Crystal record: LaGeTe3 (P-31m)

LaGeTe3 was derived from YSiTe3 (P-31m; itself a constructed crystal) by replacing Y by La, then replacing Si by Ge.

How was it computed?
VASP relaxed the cell in r2SCAN+D3(BJ), with PBE PAW potentials (Ge_d, Te, La), a 500 eV cutoff, Gaussian smearing of 0.02 eV. A copy was also relaxed with rev-vdW-DF2 (VASP) and the machine-learned potential MACE-MPA-0+D3(BJ).

Computing times, on virtual CPUs of a shared AMD EPYC server
Method | k-points | One run
r2SCAN+D3(BJ) (VASP) | 4×4×4 | 7.3 min on 2 CPUs
rev-vdW-DF2 (VASP) | 4×4×4 | 2.3 min on 4 CPUs
r2SCAN+rVV10 (VASP) | 4×4×4 | 9.7 min on 2 CPUs
MGGAC (VASP) | 4×4×4 | 7.9 min on 1 CPU
revM06 (VASP) | 2×2×2 | 3.7 min on 6 CPUs
MACE-MPA-0+D3(BJ) | n/a | under 1 s on 1 CPU
One run is the wall time to compute the 10-atom cell from scratch, at fixed geometry with those k-points, plus any analysis of its bands, orbitals and charges, which differs between methods.

Spin-orbit coupling is left out of the properties listed below, though the crystal holds Te.

Where are the atoms?
The crystal is trigonal (P-31m). Its primitive cell in POSCAR format:
LaGeTe3
1.0
7.6176 0 0
-3.8088 6.597 0
0 0 7.3451
Ge La Te
2 2 6
Direct
0 0 0.1653
0 0 0.8347
0.3333 0.6667 0
0.6667 0.3333 0
0.3251 0 0.2712
0.6749 0 0.7288
0 0.3251 0.2712
0 0.6749 0.7288
0.6749 0.6749 0.2712
0.3251 0.3251 0.7288

What does the calculation predict?
Property | r2SCAN+D3(BJ) | rev-vdW-DF2 | MACE-MPA-0+D3(BJ)
Band gap (eV) | 0.95 | 0.54 | n/a
Formation energy (eV/atom) | −0.896 | −0.729 | −0.724
Volume per atom (Å³) | 36.91 | 36.39 | 34.15
Bulk modulus (GPa) | n/a | n/a | 28

In r2SCAN+D3(BJ) the gap is indirect; the valence edge is mainly Te p; the conduction edge is mainly La d and Ge p. revM06 typically makes a semiconductor's gap 1.3 eV too wide. The hybrid revM06 in the program VASP disagrees on the band gap, giving 2.70 eV. MGGAC in the program VASP disagrees on the band gap, giving 1.22 eV. r2SCAN+D3(BJ) in the program GPAW has no result, as it didn't converge within the allowed steps.

What is known of its stability?
At 0 K, MACE-MPA-0+D3(BJ) finds no imaginary vibration in a supercell of 80 atoms.